Relaxed structures: P63/mmc Ti2GaC(10-10) on I-42d AgInSe2(101)

2 cells of Ti2GaC(10-10) on 2 of AgInSe2(101), with [1-210] along [010]; the film is strained by +0.0% and −0.3% in the plane and +0.1% along its normal. The learned potential PET-MAD placed the film on the substrate, for up to three pairs of terminations. DFT then relaxed up to 6 Å on each side of the interface, with the rest of the substrate held and the rest of the film rigid, and the same atoms of each slab alone.

The interface (20 Ag, 20 C, 20 Ga, 20 In, 40 Se and 40 Ti atoms), relaxed in r2SCAN+rVV10:
160
Lattice="6.1283 0 0 0 13.278 0 0 0 53.76" pbc="T T F"
Se 4.161 1.218 6.954
Se 1.097 7.857 6.954
Ag 2.943 6.378 7.659
Ag 6.007 13.017 7.659
Ag 5.814 2.544 8.381
Ag 2.75 9.183 8.381
Se 4.758 5.061 8.724
Se 1.694 11.7 8.724
In 3.163 0.571 9.222
In 0.099 7.21 9.222
Se 1.633 2.544 10.049
Se 4.698 9.183 10.049
In 3.084 4.623 10.685
In 0.02 11.262 10.685
Se 1.527 6.586 11.327
Se 4.592 13.225 11.327
Ag 0 1.964 12.038
Ag 3.064 8.603 12.038
Se 4.564 3.978 12.718
Se 1.5 10.617 12.718
Ag 0 5.991 13.398
Ag 3.064 12.63 13.398
Se 1.532 1.38 14.106
Se 4.596 8.019 14.106
In 3.064 3.378 14.757
In 0 10.017 14.757
Se 1.565 5.392 15.436
Se 4.629 12.031 15.436
In 0 0.766 16.116
In 3.064 7.405 16.116
Se 4.596 2.764 16.767
Se 1.532 9.403 16.767
Ag 0 4.793 17.475
Ag 3.064 11.432 17.475
Se 1.5 0.167 18.154
Se 4.564 6.806 18.154
Ag 3.064 2.18 18.834
Ag 0 8.819 18.834
Se 1.532 4.209 19.543
Se 4.596 10.848 19.543
In 3.064 6.207 20.193
In 0 12.846 20.193
Se 4.629 1.581 20.873
Se 1.565 8.22 20.873
In 0 3.595 21.552
In 3.064 10.234 21.552
Se 4.596 5.593 22.203
Se 1.532 12.232 22.203
Ag 3.064 0.982 22.912
Ag 0 7.621 22.912
Se 1.5 2.995 23.591
Se 4.564 9.634 23.591
Ag 3.064 5.009 24.271
Ag 0 11.648 24.271
Se 4.596 0.398 24.979
Se 1.532 7.037 24.979
In 0 2.396 25.63
In 3.064 9.035 25.63
Se 4.629 4.41 26.309
Se 1.565 11.049 26.309
In 0 6.423 26.989
In 3.064 13.062 26.989
Se 1.532 1.782 27.64
Se 4.596 8.421 27.64
Ag 2.812 4.055 28.266
Ag 0.1 10.463 28.513
Ag 0.264 0.03 29.045
Se 1.417 6.028 29.046
Se 4.122 12.102 29.236
Se 4.662 2.588 29.473
Ag 3.256 7.956 29.907
In 5.69 4.706 30.334
Se 1.302 9.518 30.793
In 4.458 0.765 31.332
Se 1.29 0.573 31.639
Se 1.685 4.184 31.853
Se 4.55 6.416 31.864
In 2.758 11.293 32.114
In 0.404 8.444 33.107
Ga 4.527 2.701 33.737
Ti 3.159 5.082 33.737
Ti 3.095 0.313 33.782
Ga 1.656 2.619 33.788
Ti 0.02 5.003 33.779
Ti 0.025 0.421 33.862
Se 3.656 9.26 34.223
C 1.594 6.045 34.701
C 1.532 12.496 34.701
C 4.63 12.568 34.707
C 4.644 6.04 34.769
Ti 0.049 7.135 35.634
Ti 3.112 7.156 35.629
Ti 3.1 11.418 35.568
Ti 0.009 11.456 35.612
Ga 0.049 2.651 35.824
Ga 3.108 2.644 36.018
Ti 1.576 4.835 36.45
Ti 1.574 0.447 36.464
Ti 4.634 0.478 36.464
Ti 4.648 4.83 36.502
Ga 1.384 9.294 36.626
Ga 4.742 9.289 36.691
C 0.052 5.964 37.37
C 3.109 5.968 37.373
C 0.04 12.601 37.361
C 3.103 12.589 37.36
Ga 1.546 2.638 38.33
Ti 1.584 7.095 38.268
Ti 4.64 7.097 38.271
Ti 1.578 11.468 38.26
Ti 4.637 11.474 38.257
Ga 4.653 2.638 38.352
Ti 0.046 0.461 39.154
Ti 3.11 0.461 39.154
Ti 0.042 4.82 39.152
Ti 3.106 4.82 39.152
Ga 0.044 9.279 39.154
Ga 3.108 9.279 39.154
C 1.574 5.961 40.038
C 4.638 5.961 40.038
C 1.579 12.598 40.04
C 4.643 12.598 40.04
Ga 0.044 2.64 40.924
Ga 3.108 2.64 40.924
Ti 0.041 7.101 40.924
Ti 3.105 7.101 40.924
Ti 0.047 11.458 40.926
Ti 3.111 11.458 40.926
Ti 1.578 0.463 41.793
Ti 4.642 0.463 41.793
Ti 1.575 4.817 41.792
Ti 4.639 4.817 41.792
Ga 1.574 9.277 41.818
Ga 4.638 9.277 41.818
C 0.043 5.946 42.683
C 3.107 5.946 42.683
C 0.047 12.614 42.685
C 3.111 12.614 42.685
Ti 1.574 7.104 43.547
Ti 4.638 7.104 43.547
Ti 1.579 11.453 43.547
Ti 4.643 11.453 43.547
Ga 1.575 2.64 43.564
Ga 4.64 2.64 43.564
Ti 0.045 0.463 44.436
Ti 3.109 0.463 44.436
Ti 0.044 4.816 44.432
Ti 3.108 4.816 44.432
Ga 0.046 9.278 44.354
Ga 3.11 9.278 44.354
C 1.575 5.915 45.387
C 4.639 5.915 45.387
C 1.577 12.639 45.389
C 4.641 12.639 45.389
Ti 0.043 7.123 46.06
Ti 3.108 7.123 46.06
Ti 0.046 11.43 46.058
Ti 3.11 11.43 46.058
Ga 1.579 9.275 46.824
Ga 4.643 9.275 46.824

The strained slab of P63/mmc Ti2GaC(10-10) alone (20 C, 20 Ga and 40 Ti atoms), relaxed in r2SCAN+rVV10:
80
Lattice="6.1283 0 0 0 13.278 0 0 0 26.88" pbc="T T F"
Ga 1.578 2.663 6.725
Ga 4.642 2.663 6.724
Ti 0.047 0.466 7.378
Ti 3.111 0.466 7.378
Ti 0.046 4.86 7.377
Ti 3.11 4.86 7.377
C 1.578 6.05 8.073
C 4.642 6.05 8.073
C 1.579 12.554 8.074
C 4.643 12.554 8.074
Ti 0.045 7.135 9.05
Ti 3.11 7.135 9.05
Ga 0.046 2.663 9.114
Ga 3.111 2.663 9.114
Ti 0.047 11.469 9.051
Ti 3.111 11.469 9.051
Ti 1.579 0.483 9.897
Ti 4.643 0.483 9.897
Ti 1.577 4.843 9.896
Ti 4.642 4.843 9.896
Ga 1.578 9.302 9.952
Ga 4.643 9.302 9.952
C 0.045 5.989 10.792
C 3.109 5.989 10.792
C 0.047 12.615 10.793
C 3.111 12.615 10.793
Ga 1.578 2.663 11.641
Ga 4.642 2.663 11.641
Ti 1.577 7.118 11.673
Ti 4.641 7.118 11.673
Ti 1.58 11.487 11.675
Ti 4.644 11.487 11.675
Ti 0.048 0.484 12.558
Ti 3.112 0.484 12.558
Ti 0.044 4.842 12.556
Ti 3.108 4.842 12.556
Ga 0.046 9.302 12.558
Ga 3.11 9.302 12.558
C 1.576 5.984 13.442
C 4.64 5.984 13.442
C 1.581 12.621 13.444
C 4.645 12.621 13.444
Ga 0.046 2.663 14.329
Ga 3.11 2.663 14.329
Ti 0.043 7.124 14.328
Ti 3.107 7.124 14.328
Ti 0.049 11.48 14.33
Ti 3.113 11.48 14.33
Ti 1.58 0.486 15.197
Ti 4.644 0.486 15.197
Ti 1.577 4.84 15.196
Ti 4.641 4.84 15.196
Ga 1.576 9.3 15.222
Ga 4.64 9.3 15.222
C 0.045 5.969 16.087
C 3.109 5.969 16.087
C 0.049 12.637 16.09
C 3.113 12.637 16.09
Ga 1.577 2.662 16.968
Ga 4.641 2.662 16.968
Ti 1.576 7.127 16.952
Ti 4.64 7.127 16.952
Ti 1.58 11.476 16.951
Ti 4.644 11.476 16.951
Ti 0.047 0.486 17.84
Ti 3.111 0.486 17.84
Ti 0.046 4.839 17.836
Ti 3.11 4.839 17.836
Ga 0.048 9.301 17.758
Ga 3.112 9.301 17.758
C 1.577 5.937 18.791
C 4.641 5.937 18.791
C 1.579 12.662 18.793
C 4.643 12.662 18.793
Ti 0.045 7.146 19.465
Ti 3.11 7.146 19.465
Ti 0.048 11.453 19.462
Ti 3.112 11.453 19.462
Ga 1.581 9.298 20.228
Ga 4.645 9.298 20.228

The interface (20 Ag, 20 C, 20 Ga, 20 In, 40 Se and 40 Ti atoms), relaxed in r2SCAN+rVV10:
160
Lattice="6.1283 0 0 0 13.278 0 0 0 53.76" pbc="T T F"
Se 4.744 5.175 6.557
Se 1.68 11.814 6.557
Se 1.494 2.68 7.469
Se 4.558 9.319 7.469
In 2.665 0.447 7.845
In 5.729 7.086 7.845
In 3.045 4.545 8.369
In 6.109 11.184 8.369
Se 4.777 0.036 9.219
Se 1.713 6.675 9.219
Ag 0.228 2.178 9.701
Ag 3.292 8.817 9.701
Se 4.532 3.963 10.453
Se 1.468 10.602 10.453
Ag 6.113 5.971 11.096
Ag 3.049 12.61 11.096
Se 1.532 1.38 11.853
Se 4.596 8.019 11.853
In 3.064 3.378 12.504
In 0 10.017 12.504
Se 1.565 5.392 13.183
Se 4.629 12.031 13.183
In 0 0.766 13.863
In 3.064 7.405 13.863
Se 4.596 2.764 14.514
Se 1.532 9.403 14.514
Ag 0 4.793 15.222
Ag 3.064 11.432 15.222
Se 1.5 0.167 15.902
Se 4.564 6.806 15.902
Ag 3.064 2.18 16.581
Ag 0 8.819 16.581
Se 1.532 4.209 17.29
Se 4.596 10.848 17.29
In 3.064 6.207 17.94
In 0 12.846 17.94
Se 4.629 1.581 18.62
Se 1.565 8.22 18.62
In 0 3.595 19.299
In 3.064 10.234 19.299
Se 4.596 5.593 19.95
Se 1.532 12.232 19.95
Ag 3.064 0.982 20.659
Ag 0 7.621 20.659
Se 1.5 2.995 21.338
Se 4.564 9.634 21.338
Ag 3.064 5.009 22.018
Ag 0 11.648 22.018
Se 4.596 0.398 22.726
Se 1.532 7.037 22.726
In 0 2.396 23.377
In 3.064 9.035 23.377
Se 4.629 4.41 24.056
Se 1.565 11.049 24.056
In 0 6.423 24.736
In 3.064 13.062 24.736
Se 1.532 1.782 25.387
Se 4.596 8.421 25.387
Ag 3.064 3.811 26.095
Ag 0 10.45 26.095
Se 1.5 5.824 26.775
Se 4.564 12.463 26.775
Ag 0 1.198 27.454
Ag 3.064 7.837 27.454
Se 1.598 9.888 28.084
Se 4.63 3.279 28.175
In 3.014 11.961 28.771
In 0.057 5.234 28.896
Se 1.54 0.698 29.464
Se 4.607 7.23 29.577
In 6.007 9.39 29.94
In 3.165 2.632 30.202
Se 4.801 11.547 30.59
Se 1.538 4.542 31.041
Ag 2.655 6.912 31.296
Ag 0.758 0.199 31.917
Se 4.226 1.279 32.148
Se 1.221 8.898 32.148
Ag 2.727 11.454 32.23
Ag 1 3.054 33.1
Ga 0.875 11.853 34.097
Ti 5.701 9.383 34.236
Ti 2.63 0.787 34.258
Ti 5.574 0.87 34.309
Ti 2.551 9.508 34.336
Ga 4.294 11.718 34.286
C 1.044 2.01 35.026
C 4.113 8.336 35.054
C 4.084 1.983 35.166
C 1.05 8.355 35.184
Ti 2.574 3.034 36.068
Ti 5.617 3.047 36.088
Ti 2.586 7.289 36.078
Ti 5.633 7.282 36.095
Ga 2.516 11.801 36.235
Ga 5.679 11.802 36.508
Ti 1.041 0.741 36.839
Ti 4.094 0.706 36.898
Ti 1.046 9.591 36.925
Ti 4.106 9.616 36.861
Ga 1.045 5.166 36.989
Ga 4.094 5.156 37.005
C 2.565 1.852 37.79
C 5.635 1.855 37.792
C 2.581 8.471 37.798
C 5.634 8.466 37.798
Ti 1.038 2.975 38.684
Ti 4.1 2.973 38.691
Ti 1.044 7.344 38.697
Ti 4.106 7.351 38.691
Ga 1.095 11.81 38.732
Ga 4.057 11.798 38.728
Ti 2.571 0.703 39.564
Ti 5.635 0.703 39.564
Ga 2.573 5.163 39.566
Ga 5.637 5.163 39.566
Ti 2.574 9.622 39.566
Ti 5.639 9.622 39.566
C 1.038 1.844 40.45
C 4.102 1.844 40.45
C 1.043 8.481 40.452
C 4.107 8.481 40.452
Ti 2.569 2.984 41.336
Ti 5.634 2.984 41.336
Ti 2.575 7.341 41.338
Ti 5.64 7.341 41.338
Ga 2.573 11.802 41.336
Ga 5.637 11.802 41.336
Ti 1.039 0.7 42.204
Ti 4.103 0.7 42.204
Ga 1.038 5.161 42.23
Ga 4.103 5.161 42.23
Ti 1.042 9.624 42.205
Ti 4.106 9.624 42.205
C 2.571 1.829 43.095
C 5.635 1.829 43.095
C 2.575 8.497 43.097
C 5.639 8.497 43.097
Ti 1.038 2.987 43.959
Ti 4.103 2.987 43.959
Ti 1.043 7.337 43.959
Ti 4.107 7.337 43.959
Ga 1.04 11.801 43.976
Ga 4.104 11.801 43.976
Ti 2.572 0.7 44.844
Ti 5.636 0.7 44.844
Ga 2.574 5.161 44.766
Ga 5.638 5.161 44.766
Ti 2.573 9.624 44.848
Ti 5.637 9.624 44.848
C 1.039 1.798 45.799
C 4.103 1.798 45.799
C 1.041 8.523 45.801
C 4.105 8.523 45.801
Ti 2.572 3.006 46.472
Ti 5.636 3.006 46.472
Ti 2.574 7.313 46.47
Ti 5.638 7.313 46.47
Ga 1.043 5.159 47.236
Ga 4.107 5.159 47.236
